Relaxed structures from a DFT study of Cl on O's site in amorphous In-Ga-Zn oxide (In:Ga:Zn = 1:3:6)

They can include metastable forms and reference structures, such as a clean host or a free molecule. Learned potentials proposed many of the starting structures, and made any amorphous part.

A periodic cell (ClGa21In7O83Zn42, charge +1), relaxed in r2SCAN:
154
Lattice="12.4301 0 0 0 12.4301 0 0 0 12.4301" pbc="T T T"
Ga 8.017 9.406 0.007
Ga 0.837 10.145 0.038
Zn 5.594 11.428 0.169
Zn 3.532 1.392 0.319
O 0.601 4.255 0.319
Ga 3.618 8.774 0.321
Zn 6.101 6.875 0.465
Zn 5.171 3.868 0.74
O 5.128 9.729 0.832
Ga 8.743 0.015 0.922
O 3.647 5.16 0.955
O 7.63 10.966 1.077
Zn 11.454 3.206 1.181
O 9.03 8.647 1.327
O 4.617 0.189 1.4
Ga 2.084 4.265 1.376
Zn 11.018 8.546 1.438
O 11.395 6.582 1.494
O 2.62 2.536 1.641
Zn 9.565 5.779 1.693
O 10.476 12.233 1.688
O 2.792 8.069 1.791
O 0.948 10.204 1.884
O 8.034 1.182 2.143
O 9.785 3.792 2.077
Zn 6.123 0.998 2.317
O 5.939 3.001 2.274
O 5.601 7.16 2.325
Zn 7.972 3.198 2.519
Zn 11.945 11.274 2.639
Zn 5.369 9.369 2.698
O 0 2.758 2.886
O 1.773 5.263 2.926
Zn 0.19 6.332 2.889
In 3.654 6.46 2.862
In 8.754 9.897 2.985
Ga 1.652 1.995 3.121
O 10.864 9.644 3.13
Zn 3.816 12.041 3.122
Ga 1.94 9.091 3.151
O 1.99 0.222 3.317
O 8.503 6.142 3.285
Zn 9.684 0.447 3.413
Ga 7.002 7.107 3.502
O 3.852 10.169 3.558
Zn 10.805 3.413 3.739
O 6.999 8.991 3.777
O 0.505 7.88 3.861
O 5.268 0.695 4.153
In 5.1 3.078 4.202
O 8.762 11.445 4.283
O 7.332 3.651 4.413
O 4.299 5.025 4.378
O 11.892 12.289 4.392
O 2.77 2.689 4.475
O 3.001 7.721 4.49
O 9.852 1.93 4.554
O 1.384 10.162 4.647
Zn 2.378 4.546 4.731
Ga 1.217 11.97 4.883
In 11.855 9.342 5.002
O 10.604 4.797 5.066
In 8.473 5.238 5.276
O 6.709 6.691 5.305
Zn 3.583 9.435 5.343
Zn 8.134 2.22 5.395
Zn 1.492 7.04 5.597
Cl 9.492 8.42 5.581
Zn 11.154 1.066 5.718
O 1.02 5.136 5.867
Zn 6.926 8.636 5.869
Ga 5.653 0.568 5.995
Zn 5.04 5.916 6.014
O 5.023 2.313 6.213
Zn 8.515 11.466 6.159
O 2.045 0.362 6.293
O 7.445 0.673 6.342
Ga 11.897 4.299 6.274
Zn 2.687 2.138 6.358
O 5.142 8.967 6.487
O 12.353 7.866 6.592
O 12.079 2.496 6.726
O 12.078 10.661 6.735
O 3.392 6.363 6.969
O 8.509 3.08 7.098
O 2.639 9.685 7.102
O 9.959 0.223 7.154
O 8.819 5.99 7.19
O 7.652 10.059 7.211
O 4.93 11.964 7.349
Zn 2.909 11.566 7.45
O 5.842 4.887 7.531
In 10.659 7.023 7.462
Zn 3.807 8.12 7.648
Zn 0.813 9.358 7.633
O 3.147 3.472 7.663
Ga 5.058 3.283 7.793
O 11.253 5.011 7.91
Zn 5.762 10.219 7.86
Ga 8.748 1.487 7.976
Ga 11.225 11.571 8.073
Zn 9.346 4.266 8.342
Ga 2.87 5.204 8.307
Zn 7.151 6.019 8.391
Ga 11.903 2.101 8.555
O 1.312 6.094 8.83
O 12.369 0.367 8.918
O 6.772 7.835 8.933
In 8.508 9.195 8.94
O 10.143 2.406 9.107
O 10.277 10.485 9.149
O 5.157 2.124 9.237
O 7.663 0.988 9.324
O 10.028 7.793 9.325
Zn 4.897 0.014 9.388
Ga 12.392 5.006 9.406
O 3.003 11.838 9.391
O 0.517 3.272 9.521
O 3.329 8.113 9.471
O 0.583 8.98 9.491
O 8.305 5.142 9.757
O 5.286 10.045 9.761
O 3.586 4.801 9.976
Ga 1.637 7.578 9.986
Zn 3.267 10.005 9.969
Zn 1.438 0.124 10.287
Zn 11.267 9.262 10.299
Zn 3.602 2.926 10.354
Ga 5.769 8.36 10.425
Zn 8.012 11.931 10.411
Ga 6.392 1.89 10.732
O 11.477 5.753 10.73
Zn 9.673 6.409 10.667
O 8.226 10.129 10.772
Zn 9.627 2.166 10.986
O 6.043 0.041 11.057
O 2.301 1.702 11.193
Zn 0.7 2.769 11.422
O 7.84 2.813 11.467
Ga 7.76 4.661 11.484
Zn 3.463 5.924 11.515
O 9.344 0.296 11.665
O 1.715 6.871 11.655
O 4.561 7.547 11.701
O 7.086 8.023 11.733
O 0.413 11.773 11.729
O 4.925 2.493 11.831
O 2.523 9.852 11.779
O 11.345 2.16 11.996
O 6.168 5.139 12.158
O 11.772 9.081 12.153
Zn 11.289 0.21 12.253
O 9.001 5.711 12.316
Zn 0.037 6.189 12.317

A periodic cell (ClGa21In7O83Zn42, charge +1), relaxed in HSE06:
154
Lattice="12.4301 0 0 0 12.4301 0 0 0 12.4301" pbc="T T T"
Ga 8.019 9.423 0.009
Ga 0.837 10.159 0.041
Zn 5.598 11.436 0.186
Zn 3.531 1.402 0.322
O 0.611 4.254 0.322
Ga 3.614 8.775 0.32
Zn 6.084 6.878 0.463
Zn 5.181 3.867 0.743
O 5.11 9.733 0.834
Ga 8.74 0.01 0.93
O 3.651 5.161 0.954
O 7.611 10.981 1.054
Zn 11.469 3.204 1.191
O 9.044 8.689 1.325
O 4.619 0.195 1.405
Ga 2.093 4.268 1.374
Zn 11.026 8.555 1.429
O 11.404 6.591 1.488
O 2.615 2.542 1.643
Zn 9.577 5.773 1.682
O 10.464 12.22 1.697
O 2.797 8.076 1.797
O 0.94 10.208 1.885
O 8.03 1.178 2.145
O 9.79 3.793 2.078
Zn 6.113 1.01 2.338
O 5.936 3.008 2.296
O 5.591 7.158 2.332
Zn 7.977 3.191 2.536
Zn 5.357 9.364 2.694
Zn 11.937 11.272 2.663
O 0.012 2.764 2.895
O 1.782 5.273 2.913
Zn 0.202 6.348 2.88
In 3.649 6.465 2.861
In 8.769 9.872 3.006
Ga 1.66 1.998 3.124
Ga 1.938 9.101 3.149
Zn 3.815 12.041 3.122
O 10.867 9.635 3.15
O 1.995 0.231 3.327
O 8.497 6.157 3.27
Zn 9.646 0.439 3.417
Ga 6.992 7.109 3.499
O 3.845 10.166 3.562
Zn 10.798 3.392 3.738
O 7.001 8.986 3.767
O 0.51 7.888 3.859
O 5.26 0.702 4.162
In 5.108 3.09 4.212
O 8.757 11.42 4.282
O 7.347 3.665 4.424
O 4.304 5.025 4.37
O 11.904 12.302 4.401
O 2.775 2.693 4.476
O 2.998 7.707 4.487
O 9.841 1.919 4.554
O 1.368 10.168 4.639
Zn 2.378 4.548 4.713
Ga 1.222 11.972 4.884
In 11.859 9.336 5.006
O 10.597 4.78 5.064
In 8.486 5.264 5.245
O 6.711 6.69 5.295
Zn 3.586 9.413 5.34
Zn 8.139 2.238 5.423
Zn 1.474 7.039 5.584
Cl 9.494 8.408 5.574
Zn 11.144 1.066 5.72
O 1.008 5.134 5.838
Zn 6.92 8.633 5.864
Ga 5.655 0.574 5.994
Zn 5.041 5.907 6.013
O 5.039 2.324 6.21
Zn 8.511 11.468 6.163
O 2.051 0.357 6.293
O 7.44 0.666 6.329
Ga 11.894 4.304 6.27
Zn 2.695 2.135 6.353
O 5.142 8.961 6.493
O 12.331 7.857 6.583
O 12.062 2.505 6.728
O 12.057 10.644 6.736
O 3.402 6.356 6.978
O 8.492 3.057 7.133
O 2.631 9.681 7.088
O 9.956 0.22 7.162
O 8.823 5.981 7.166
O 7.661 10.044 7.213
O 4.935 11.966 7.343
O 5.835 4.889 7.542
In 10.646 7.023 7.456
Zn 2.915 11.559 7.451
Zn 0.806 9.347 7.623
O 3.156 3.471 7.664
Zn 3.794 8.119 7.65
Ga 5.062 3.284 7.793
O 11.253 5.022 7.9
Zn 5.768 10.22 7.851
Ga 8.755 1.475 8
Ga 11.222 11.566 8.071
Zn 9.346 4.262 8.33
Ga 2.888 5.202 8.312
Zn 7.159 6.019 8.387
Ga 11.897 2.096 8.551
O 1.325 6.079 8.831
O 12.366 0.365 8.905
In 8.514 9.198 8.941
O 6.797 7.833 8.956
O 10.145 2.395 9.114
O 10.275 10.482 9.144
O 5.164 2.13 9.237
O 7.658 0.97 9.327
O 10.022 7.792 9.303
Zn 4.893 0.022 9.382
Ga 12.396 5.005 9.388
O 3.003 11.83 9.39
O 0.498 3.271 9.518
O 3.314 8.117 9.469
O 0.574 8.959 9.476
O 8.312 5.142 9.751
O 5.291 10.035 9.753
O 3.589 4.798 9.98
Ga 1.633 7.572 9.98
Zn 3.277 10.001 9.982
Zn 1.44 0.128 10.285
Zn 11.273 9.262 10.289
Zn 3.614 2.924 10.357
Ga 5.789 8.37 10.434
Zn 7.999 11.928 10.44
Zn 9.683 6.395 10.648
Ga 6.392 1.885 10.73
O 11.49 5.759 10.71
O 8.232 10.12 10.767
Zn 9.629 2.159 10.994
O 6.032 0.044 11.055
O 2.299 1.709 11.19
Zn 0.693 2.774 11.417
O 7.837 2.82 11.445
Ga 7.768 4.665 11.478
Zn 3.462 5.934 11.512
O 1.713 6.87 11.646
O 9.339 0.297 11.679
O 4.562 7.558 11.691
O 0.416 11.784 11.735
O 4.932 2.493 11.834
O 7.075 8.045 11.762
O 2.516 9.847 11.784
O 11.346 2.157 12.011
O 11.772 9.106 12.149
O 6.192 5.137 12.181
Zn 11.286 0.21 12.271
O 9.011 5.706 12.304
Zn 0.039 6.176 12.305

A periodic cell (Ga21In7O84Zn42), relaxed in r2SCAN:
154
Lattice="12.4301 0 0 0 12.4301 0 0 0 12.4301" pbc="T T T"
Ga 0.83 10.17 0.042
Ga 8.028 9.493 0.166
Zn 5.598 11.482 0.219
Zn 3.505 1.442 0.328
O 0.591 4.299 0.338
Ga 3.616 8.846 0.434
Zn 6.102 6.906 0.494
Zn 5.179 3.924 0.734
Ga 8.755 0 0.996
O 3.63 5.181 0.976
O 5.082 9.809 0.976
O 7.487 11.109 0.964
Zn 11.459 3.23 1.185
O 4.586 0.256 1.425
Ga 2.071 4.281 1.399
Zn 10.985 8.597 1.405
O 11.367 6.613 1.503
O 9.02 8.764 1.518
O 2.587 2.548 1.669
Zn 9.535 5.812 1.674
O 10.499 12.258 1.723
O 2.741 8.105 1.856
O 0.937 10.195 1.891
O 9.775 3.828 2.065
O 8.039 1.178 2.217
Zn 6.12 1.045 2.298
O 5.956 3.061 2.26
O 5.573 7.118 2.336
Zn 7.984 3.184 2.519
Zn 11.963 11.3 2.679
Zn 5.552 9.584 2.804
O 12.42 2.775 2.894
O 1.744 5.282 2.94
Zn 0.092 6.268 2.942
In 3.627 6.49 2.893
Ga 1.627 1.978 3.147
Ga 1.723 8.965 3.19
O 11.042 9.609 3.156
Zn 3.832 12.12 3.179
O 8.513 6.223 3.296
O 1.982 0.208 3.355
Zn 9.636 0.312 3.488
Ga 6.926 7.061 3.527
In 9.043 9.403 3.6
Zn 10.768 3.365 3.734
O 7.036 8.906 3.915
O 4.251 10.422 3.87
O 0.441 7.767 3.976
O 5.31 0.845 4.166
In 5.113 3.1 4.213
O 7.341 3.645 4.415
O 4.266 5.03 4.402
O 8.839 11.288 4.385
O 11.913 12.329 4.422
O 9.826 1.884 4.54
O 2.744 2.69 4.494
O 2.978 7.771 4.5
O 1.368 10.117 4.648
Zn 2.335 4.541 4.727
Ga 1.213 11.923 4.934
O 10.582 4.798 5.025
In 11.787 9.285 5.146
In 8.462 5.245 5.247
O 6.674 6.622 5.318
Zn 8.136 2.213 5.414
Zn 3.647 9.433 5.365
O 9.806 8.523 5.57
Zn 11.157 1.098 5.731
Zn 1.521 7.046 5.702
O 1.009 5.136 5.895
Ga 5.666 0.593 6.009
Zn 4.984 5.932 6.044
Zn 7.02 8.526 5.975
Zn 8.553 11.444 6.242
O 2.076 0.359 6.305
O 5.016 2.336 6.256
Ga 11.853 4.366 6.285
O 7.461 0.661 6.361
Zn 2.7 2.146 6.373
O 5.198 8.848 6.561
O 12.022 2.559 6.741
O 12.419 7.894 6.712
O 12.186 10.753 6.776
O 3.324 6.38 6.984
O 8.493 3.105 7.111
O 8.71 6.082 7.133
O 2.695 9.698 7.12
O 9.978 0.266 7.194
In 10.466 7.249 7.196
O 7.702 9.982 7.237
O 4.971 11.955 7.361
Zn 2.945 11.578 7.471
O 5.778 4.935 7.586
O 3.121 3.481 7.704
Zn 3.815 8.116 7.704
Zn 0.866 9.4 7.684
Ga 5.036 3.31 7.826
O 11.165 5.175 7.846
Zn 5.78 10.185 7.853
Ga 8.762 1.525 8.019
Ga 11.272 11.63 8.098
Zn 9.333 4.355 8.297
Ga 2.821 5.214 8.338
Zn 7.099 6.072 8.409
Ga 11.883 2.179 8.573
O 1.301 6.165 8.858
O 12.376 0.457 8.958
In 8.521 9.239 9.037
O 10.124 2.479 9.129
O 6.79 7.863 9.058
O 10.314 10.528 9.145
O 10.047 7.824 9.248
O 5.162 2.147 9.257
Ga 12.296 5.148 9.336
O 7.69 0.985 9.366
O 3.004 11.865 9.415
Zn 4.922 12.423 9.404
O 0.464 3.413 9.488
O 3.357 8.135 9.525
O 0.667 9.092 9.565
O 8.295 5.19 9.733
O 5.301 10.095 9.778
O 3.56 4.846 10.004
Ga 1.65 7.624 10.027
Zn 3.262 10.034 10.014
Zn 1.44 0.174 10.313
Zn 11.286 9.271 10.266
Zn 3.61 2.968 10.369
Ga 5.762 8.428 10.512
Zn 8.018 11.945 10.514
Zn 9.658 6.469 10.618
Ga 6.388 1.912 10.746
O 11.443 5.793 10.755
O 8.365 10.149 10.887
Zn 9.615 2.207 11.011
O 6.028 0.073 11.066
O 2.273 1.777 11.193
Zn 0.678 2.882 11.372
O 7.822 2.872 11.466
Ga 7.738 4.72 11.459
Zn 3.465 5.984 11.546
O 9.344 0.365 11.735
O 1.704 6.909 11.69
O 4.918 2.527 11.848
O 4.542 7.622 11.781
O 2.542 9.897 11.833
O 0.419 11.815 11.762
O 7.054 8.155 11.858
O 11.355 2.209 11.987
O 6.126 5.201 12.097
O 11.769 9.098 12.137
Zn 11.291 0.258 12.287
O 8.95 5.804 12.295
Zn 0.023 6.224 12.331

A periodic cell (ClGa21In7O83Zn42, charge -1), relaxed in r2SCAN:
154
Lattice="12.4301 0 0 0 12.4301 0 0 0 12.4301" pbc="T T T"
O 12.011 9.198 0.059
Zn 5.349 11.495 0.117
Ga 0.992 10.363 0.224
Zn 3.434 1.49 0.328
O 0.472 4.288 0.252
O 6.643 5.036 0.347
Ga 3.714 8.856 0.344
Zn 6.011 6.84 0.487
Zn 10.788 3.822 0.578
Zn 5.12 3.905 0.715
O 3.6 5.164 0.829
Ga 8.868 12.213 0.803
O 5.214 9.824 0.89
O 8.283 10.491 0.938
Ga 1.988 4.316 1.275
O 4.498 0.268 1.41
O 9.285 8.146 1.472
O 2.421 2.569 1.638
O 10.547 0.035 1.711
Zn 9.504 6.151 1.67
O 11.483 6.351 1.673
O 2.813 8.202 1.789
Zn 11.437 8.447 1.796
O 7.887 0.832 1.904
O 1.112 10.538 2.044
O 9.568 3.675 2.054
Zn 6.07 1.079 2.257
O 5.849 3.047 2.312
O 5.449 7.208 2.334
Zn 7.696 3.825 2.495
Zn 5.385 9.408 2.748
Zn 11.916 11.472 2.693
O 1.789 5.297 2.826
In 3.532 6.516 2.853
In 8.82 9.72 2.896
O 8.151 5.823 3.082
Ga 1.646 2.06 3.248
Ga 1.902 9.159 3.164
O 10.883 9.864 3.165
Zn 3.846 12.058 3.169
Zn 9.254 0.463 3.321
Zn 0.103 6.155 3.338
O 2.069 0.309 3.436
O 0.311 8.073 3.424
Zn 10.711 3.246 3.493
Ga 6.867 7.041 3.465
O 0.129 2.901 3.669
O 7.022 8.902 3.728
O 3.92 10.205 3.668
O 5.288 0.723 4.171
O 8.638 11.314 4.202
In 5.046 3.106 4.262
O 4.225 5.097 4.395
O 9.73 1.84 4.513
O 2.883 2.732 4.544
O 7.166 3.658 4.512
O 2.803 7.758 4.478
O 11.962 12.235 4.531
Zn 2.262 4.527 4.635
O 1.433 10.158 4.764
O 10.388 4.666 4.909
Ga 1.291 11.984 4.935
In 11.868 9.377 4.987
Cl 9.595 7.933 5.071
In 8.377 5.223 5.285
O 6.666 6.676 5.282
Zn 8.09 2.249 5.404
O 0.703 5.338 5.352
Zn 3.548 9.386 5.405
Zn 11.146 1.127 5.616
Zn 6.99 8.598 5.828
Zn 1.634 7.029 5.913
Ga 5.653 0.531 6.008
Zn 4.977 5.969 6.013
Ga 11.752 4.327 6.07
Zn 8.551 11.409 6.082
O 7.451 0.616 6.335
O 5.011 2.273 6.283
O 2.095 0.365 6.374
Zn 2.776 2.128 6.415
O 12.397 7.878 6.495
O 5.146 8.842 6.501
O 12.002 2.571 6.674
O 11.879 10.538 6.857
O 3.302 6.424 6.97
O 9.927 0.222 7.134
O 7.791 9.918 7.106
O 8.213 3.05 7.193
O 8.689 5.903 7.206
O 2.613 9.635 7.187
O 4.983 11.852 7.338
In 10.517 7.216 7.497
Zn 2.955 11.51 7.47
O 5.705 4.996 7.609
O 3.163 3.518 7.701
O 11.194 5.108 7.737
Zn 0.749 9.335 7.666
Ga 5.107 3.304 7.813
Zn 3.868 8.161 7.816
Zn 5.941 10.1 7.823
Ga 8.618 1.413 7.923
Ga 11.138 11.596 8.134
Zn 9.25 4.272 8.295
Ga 2.939 5.247 8.372
Zn 7.108 6.058 8.444
Ga 11.824 2.139 8.479
O 1.302 6.06 8.738
O 12.317 0.42 8.901
In 8.813 8.941 8.926
O 10.057 2.451 8.989
O 6.849 7.88 8.955
O 5.197 2.155 9.236
Ga 12.3 5.044 9.241
O 7.733 0.801 9.381
O 10.184 10.674 9.406
O 2.94 11.779 9.403
Zn 4.913 12.143 9.415
O 0.398 3.323 9.471
O 3.096 8.034 9.521
O 0.392 8.984 9.53
O 5.14 9.995 9.633
O 8.336 5.247 9.864
O 3.635 4.865 10.029
Ga 1.384 7.518 9.981
Zn 3.15 9.907 9.99
Zn 1.423 0.187 10.249
Zn 8.451 11.653 10.189
Zn 3.638 2.956 10.335
O 11.634 6.086 10.545
Ga 6.2 8.687 10.529
O 7.738 9.95 10.561
Ga 6.361 1.784 10.703
Zn 11.335 9.445 10.676
Zn 9.53 1.985 10.815
Zn 9.754 6.423 10.761
O 9.758 8.321 10.932
O 5.867 0.029 11.06
O 2.254 1.801 11.15
O 7.809 2.75 11.335
Zn 0.622 2.832 11.377
Zn 3.422 6.131 11.454
O 9.489 0.152 11.572
Ga 7.908 4.569 11.569
O 1.656 6.933 11.68
O 4.646 7.657 11.705
O 4.912 2.527 11.84
O 0.449 11.895 11.768
O 11.21 2.311 11.863
O 7.213 7.827 11.87
O 2.649 10.045 11.882
O 9.494 5.221 12.31
Ga 8.589 8.96 12.272
Zn 11.396 0.44 12.377
Zn 0.009 6.255 12.391

A periodic cell (ClGa21In7O83Zn42, charge -1), relaxed in HSE06:
154
Lattice="12.4301 0 0 0 12.4301 0 0 0 12.4301" pbc="T T T"
O 12.001 9.234 0.059
Zn 5.339 11.507 0.13
Ga 0.988 10.381 0.227
Zn 3.434 1.499 0.329
O 0.487 4.284 0.26
O 6.623 5.051 0.301
Ga 3.711 8.857 0.35
Zn 5.992 6.848 0.475
Zn 10.778 3.816 0.58
Zn 5.133 3.907 0.722
O 3.6 5.158 0.832
Ga 8.879 12.203 0.806
O 5.202 9.831 0.891
O 8.305 10.483 0.94
Ga 1.997 4.311 1.282
O 4.505 0.28 1.42
O 9.287 8.15 1.476
O 2.43 2.57 1.644
O 10.547 0.022 1.716
Zn 9.506 6.157 1.664
O 11.485 6.361 1.658
O 2.825 8.209 1.804
Zn 11.434 8.456 1.787
O 7.881 0.808 1.897
O 1.103 10.534 2.046
O 9.58 3.672 2.068
Zn 6.073 1.097 2.271
O 5.862 3.064 2.332
O 5.446 7.199 2.339
Zn 7.715 3.827 2.528
Zn 5.381 9.405 2.745
Zn 11.908 11.462 2.716
O 1.801 5.308 2.821
In 3.533 6.523 2.861
In 8.824 9.716 2.896
O 8.148 5.828 3.08
Ga 1.656 2.054 3.247
Ga 1.893 9.16 3.162
O 10.877 9.852 3.192
Zn 3.855 12.067 3.179
Zn 9.242 0.455 3.319
Zn 0.115 6.164 3.307
O 2.075 0.309 3.444
O 0.31 8.075 3.421
Zn 10.716 3.234 3.516
Ga 6.864 7.041 3.462
O 0.149 2.92 3.626
O 7.03 8.896 3.714
O 3.933 10.213 3.679
O 5.295 0.74 4.181
O 8.636 11.301 4.195
In 5.053 3.119 4.271
O 4.224 5.097 4.391
O 9.72 1.828 4.513
O 2.894 2.732 4.539
O 7.172 3.672 4.534
O 2.794 7.753 4.477
O 11.977 12.263 4.532
Zn 2.252 4.518 4.615
O 1.418 10.158 4.754
O 10.376 4.652 4.925
Ga 1.294 11.982 4.937
In 11.874 9.358 4.989
Cl 9.594 7.915 5.069
In 8.38 5.243 5.275
O 6.665 6.676 5.272
Zn 8.1 2.264 5.427
O 0.704 5.325 5.359
Zn 3.549 9.375 5.398
Zn 11.129 1.123 5.628
Zn 6.985 8.597 5.819
Zn 1.624 7.015 5.911
Ga 5.66 0.544 6.013
Zn 4.973 5.963 6.013
Ga 11.746 4.336 6.079
Zn 8.544 11.409 6.076
O 7.453 0.616 6.336
O 5.021 2.285 6.284
O 2.107 0.36 6.368
Zn 2.791 2.124 6.406
O 12.38 7.87 6.489
O 5.145 8.839 6.5
O 11.985 2.58 6.676
O 11.87 10.531 6.846
O 3.296 6.421 6.975
O 9.925 0.218 7.141
O 7.792 9.912 7.098
O 8.207 3.033 7.216
O 8.688 5.895 7.195
O 2.604 9.638 7.172
O 4.989 11.86 7.333
In 10.503 7.217 7.486
Zn 2.961 11.509 7.475
O 5.699 5.001 7.612
O 3.167 3.519 7.697
O 11.19 5.123 7.736
Zn 0.74 9.329 7.658
Ga 5.105 3.313 7.815
Zn 3.85 8.163 7.806
Zn 5.943 10.103 7.807
Ga 8.618 1.403 7.936
Ga 11.142 11.591 8.126
Zn 9.245 4.266 8.291
Ga 2.938 5.242 8.371
Zn 7.112 6.056 8.444
Ga 11.817 2.136 8.475
O 1.303 6.052 8.745
O 12.317 0.418 8.887
In 8.818 8.938 8.92
O 10.057 2.439 8.991
O 6.867 7.878 8.962
O 5.209 2.179 9.24
Ga 12.297 5.046 9.232
O 7.737 0.786 9.387
O 10.193 10.667 9.394
O 2.94 11.771 9.405
Zn 4.914 12.127 9.417
O 0.381 3.325 9.463
O 3.088 8.046 9.514
O 0.376 8.953 9.513
O 5.149 9.992 9.625
O 8.336 5.24 9.861
O 3.628 4.868 10.025
Ga 1.391 7.516 9.974
Zn 3.162 9.906 10.008
Zn 1.429 0.197 10.249
Zn 8.492 11.647 10.184
Zn 3.652 2.962 10.342
O 11.619 6.057 10.546
Ga 6.222 8.705 10.516
O 7.753 9.952 10.539
Ga 6.357 1.78 10.704
Zn 11.332 9.418 10.669
Zn 9.528 1.979 10.819
Zn 9.748 6.412 10.761
O 9.748 8.312 10.938
O 5.846 0.037 11.062
O 2.254 1.814 11.145
O 7.804 2.749 11.326
Zn 0.617 2.845 11.37
Zn 3.416 6.129 11.46
O 9.498 0.15 11.582
Ga 7.901 4.563 11.559
O 1.648 6.932 11.669
O 4.627 7.66 11.709
O 4.916 2.528 11.848
O 0.47 11.924 11.787
O 11.208 2.314 11.865
O 7.189 7.868 11.886
O 2.64 10.038 11.892
O 9.477 5.212 12.313
Ga 8.593 8.957 12.276
Zn 11.398 0.447 12.388
Zn 0.011 6.233 12.375

A periodic cell (Ga21In7O84Zn42), relaxed in r2SCAN:
154
Lattice="12.4301 0 0 0 12.4301 0 0 0 12.4301" pbc="T T T"
Ga 0.954 10.391 0.154
Zn 5.356 11.56 0.251
O 0.435 4.262 0.366
Zn 3.298 1.513 0.463
Ga 3.733 8.963 0.479
Zn 10.728 3.825 0.581
Zn 6.051 6.907 0.618
Zn 5.095 3.983 0.801
Ga 8.866 12.256 0.839
O 3.524 5.212 0.974
O 8.273 10.543 1.002
O 5.225 9.903 1.054
Ga 1.919 4.343 1.431
O 9.382 8.236 1.373
O 4.487 0.351 1.494
Zn 9.483 6.26 1.573
O 11.455 6.374 1.579
O 10.565 0.083 1.687
Zn 11.429 8.439 1.718
O 2.32 2.591 1.804
O 2.808 8.306 1.928
O 7.93 0.899 1.964
O 1.039 10.598 1.979
Zn 6.104 1.162 2.246
O 9.686 3.654 2.169
O 5.954 3.136 2.315
O 5.444 7.308 2.438
Zn 7.815 3.85 2.633
O 7.969 5.81 2.645
Zn 11.88 11.5 2.698
In 3.51 6.532 2.847
Zn 5.518 9.416 2.919
In 8.889 9.746 2.907
O 1.711 5.294 3.026
Ga 1.638 9.194 3.058
O 10.933 9.83 3.13
Zn 9.342 0.528 3.327
Zn 12.336 6.083 3.317
Zn 3.935 12.099 3.284
O 2.122 0.304 3.524
Ga 1.729 2.071 3.473
Ga 6.928 6.963 3.5
O 0.275 7.986 3.452
Zn 10.858 3.336 3.552
O 7.249 8.802 3.784
O 4.248 10.354 3.937
O 0.229 2.935 4.111
O 5.387 0.841 4.209
O 8.769 11.363 4.229
In 5.106 3.093 4.285
O 4.431 5.146 4.35
O 9.898 1.907 4.524
O 12.018 12.21 4.512
O 7.195 3.599 4.581
O 3.004 2.749 4.663
O 3.041 7.528 4.713
O 1.458 10.057 4.711
Zn 2.58 4.647 4.765
O 11.239 5.13 4.771
In 11.7 9.275 5.032
Ga 1.323 11.889 4.978
Zn 8.216 2.161 5.33
O 6.739 6.688 5.326
O 9.796 8.222 5.41
Zn 3.476 9.402 5.41
Zn 11.173 0.988 5.681
Zn 4.75 6.755 5.705
Ga 12.315 3.956 5.835
Zn 7.851 8.39 5.787
Ga 5.716 0.548 6.043
Zn 1.726 6.887 6.091
Zn 8.608 11.387 6.104
O 1.382 4.92 6.182
In 7.412 4.867 6.187
O 7.535 0.634 6.346
In 10.629 6.544 6.318
O 2.158 0.31 6.39
O 5.117 2.291 6.395
O 0.018 7.733 6.426
Zn 2.834 2.087 6.511
O 5.09 8.657 6.515
O 12.07 2.363 6.734
O 11.979 10.531 6.804
O 8.421 3.116 7.093
O 9.961 0.165 7.159
O 3.47 6.393 7.164
O 2.58 9.622 7.212
O 7.88 9.864 7.15
O 8.747 6.049 7.264
O 5.066 11.806 7.326
Zn 3.002 11.475 7.526
O 11.239 4.931 7.613
Zn 0.717 9.225 7.652
Zn 5.917 9.957 7.67
O 6.035 4.803 7.79
Ga 8.674 1.419 7.913
O 3.216 3.397 7.893
Zn 3.838 8.188 7.933
Ga 5.108 3.237 7.979
Ga 11.211 11.538 8.125
Zn 9.453 4.292 8.335
Ga 2.885 5.166 8.393
Ga 11.85 2.11 8.545
O 1.332 6.108 8.8
Zn 7.131 6.127 8.768
O 12.326 0.377 8.948
O 10.056 2.398 9
Ga 12.285 5.093 9.13
O 6.894 7.953 9.086
In 8.671 9.191 9.053
O 7.656 0.91 9.308
O 10.306 10.476 9.297
O 5.108 2.051 9.389
O 3.023 11.849 9.448
Zn 5.015 12.222 9.389
O 0.394 3.361 9.48
O 0.427 8.928 9.52
O 5.222 10.062 9.62
O 3.162 8.124 9.662
O 8.417 5.163 9.864
Ga 1.466 7.536 10.047
O 3.628 4.873 10.079
Zn 3.234 9.998 10.072
Zn 1.451 0.207 10.26
Zn 3.509 2.977 10.414
Zn 7.901 11.871 10.444
O 11.603 5.976 10.553
Zn 11.341 9.352 10.62
Ga 6.125 8.73 10.655
O 7.702 10.049 10.741
Zn 9.436 1.987 10.81
Zn 9.764 6.376 10.792
O 9.672 8.281 10.768
Ga 6.2 1.891 10.915
O 5.997 0.045 11.174
O 2.169 1.817 11.253
O 7.735 2.749 11.437
Zn 0.55 2.901 11.391
Zn 3.498 6.159 11.509
O 9.384 0.154 11.56
Ga 7.813 4.582 11.561
O 1.694 6.915 11.739
O 0.403 11.908 11.723
O 11.133 2.337 11.836
O 4.644 7.76 11.826
O 7.212 7.885 11.949
O 4.771 2.547 11.98
O 2.68 10.122 11.959
Zn 11.351 0.461 12.302
O 6.284 5.164 12.294
O 9.386 5.181 12.337
Zn 0.031 6.204 12.344
Ga 8.59 9.035 12.263
O 12.028 9.168 12.419
